Relaxed structures: Fr2LiInCl6

One point defect at a time was put into Fr2LiInCl6: Li vacancy; Kr interstitial. The perfect cell has 40 atoms. Its lattice was held, and the atoms relaxed.

A neutral Li vacancy in Fr2LiInCl6 (Fm-3m), 40-atom cell, spin-polarized, relaxed in r2SCAN:
{"group": "Pm-3m", "cell": {"a": 10.442}, "sites": [["Cl", "6e", 0, 0, 0.2647], ["Cl", "6f", 0.2568, 0.5, 0.5], ["Cl", "12h", 0, 0.2476, 0.5], ["Fr", "8g", 0.249, 0.249, 0.249], ["In", "1b", 0.5, 0.5, 0.5], ["In", "3d", 0, 0, 0.5], ["Li", "3c", 0, 0.5, 0.5]]}

A neutral Li vacancy in Fr2LiInCl6 (Fm-3m), 40-atom cell, spin-polarized, relaxed in PBEsol:
{"group": "Pm-3m", "cell": {"a": 10.31}, "sites": [["Cl", "6e", 0, 0, 0.2626], ["Cl", "6f", 0.2548, 0.5, 0.5], ["Cl", "12h", 0, 0.2492, 0.5], ["Fr", "8g", 0.2495, 0.2495, 0.2495], ["In", "1b", 0.5, 0.5, 0.5], ["In", "3d", 0, 0, 0.5], ["Li", "3c", 0, 0.5, 0.5]]}

A neutral Li vacancy in Fr2LiInCl6 (Fm-3m), 40-atom cell, spin-polarized, relaxed in r2SCAN+D4:
{"group": "Pm-3m", "cell": {"a": 10.382}, "sites": [["Cl", "6e", 0, 0, 0.2634], ["Cl", "6f", 0.2559, 0.5, 0.5], ["Cl", "12h", 0, 0.2483, 0.5], ["Fr", "8g", 0.2489, 0.2489, 0.2489], ["In", "1b", 0.5, 0.5, 0.5], ["In", "3d", 0, 0, 0.5], ["Li", "3c", 0, 0.5, 0.5]]}

A neutral Kr interstitial in Fr2LiInCl6 (Fm-3m), 40-atom cell, relaxed in r2SCAN:
{"group": "Cmmm", "cell": {"a": 14.767, "b": 14.767, "c": 10.442}, "sites": [["Cl", "8n", 0, 0.2501, 0.2536], ["Cl", "8o", 0.2478, 0.5, 0.2421], ["Cl", "8p", 0.1247, 0.1209, 0], ["Cl", "8p", 0.1364, 0.373, 0], ["Cl", "8q", 0.1183, 0.1179, 0.5], ["Cl", "8q", 0.1389, 0.3433, 0.5], ["Fr", "4k", 0, 0, 0.2501], ["Fr", "4l", 0, 0.5, 0.1928], ["Fr", "8m", 0.25, 0.25, 0.2445], ["In", "4g", 0.2459, 0, 0], ["In", "4j", 0, 0.244, 0.5], ["Kr", "2c", 0, 0.5, 0.5], ["Li", "4h", 0.2371, 0, 0.5], ["Li", "4i", 0, 0.2358, 0]]}

A neutral Kr interstitial in Fr2LiInCl6 (Fm-3m), 40-atom cell, relaxed in PBEsol:
{"group": "Cmmm", "cell": {"a": 14.58, "b": 14.58, "c": 10.31}, "sites": [["Cl", "8n", 0, 0.2518, 0.2523], ["Cl", "8o", 0.2461, 0.5, 0.2433], ["Cl", "8p", 0.124, 0.1219, 0], ["Cl", "8p", 0.1348, 0.3712, 0], ["Cl", "8q", 0.1192, 0.1174, 0.5], ["Cl", "8q", 0.1417, 0.3447, 0.5], ["Fr", "4k", 0, 0, 0.2504], ["Fr", "4l", 0, 0.5, 0.1908], ["Fr", "8m", 0.25, 0.25, 0.2443], ["In", "4g", 0.2457, 0, 0], ["In", "4j", 0, 0.244, 0.5], ["Kr", "2c", 0, 0.5, 0.5], ["Li", "4h", 0.2477, 0, 0.5], ["Li", "4i", 0, 0.2433, 0]]}

A neutral Kr interstitial in Fr2LiInCl6 (Fm-3m), 40-atom cell, relaxed in r2SCAN+D4:
{"group": "Cmmm", "cell": {"a": 14.683, "b": 14.683, "c": 10.382}, "sites": [["Cl", "8n", 0, 0.2508, 0.253], ["Cl", "8o", 0.2472, 0.5, 0.243], ["Cl", "8p", 0.1243, 0.1214, 0], ["Cl", "8p", 0.1358, 0.3722, 0], ["Cl", "8q", 0.1188, 0.1179, 0.5], ["Cl", "8q", 0.14, 0.3443, 0.5], ["Fr", "4k", 0, 0, 0.2501], ["Fr", "4l", 0, 0.5, 0.1927], ["Fr", "8m", 0.25, 0.25, 0.2444], ["In", "4g", 0.2459, 0, 0], ["In", "4j", 0, 0.2443, 0.5], ["Kr", "2c", 0, 0.5, 0.5], ["Li", "4h", 0.2405, 0, 0.5], ["Li", "4i", 0, 0.2384, 0]]}
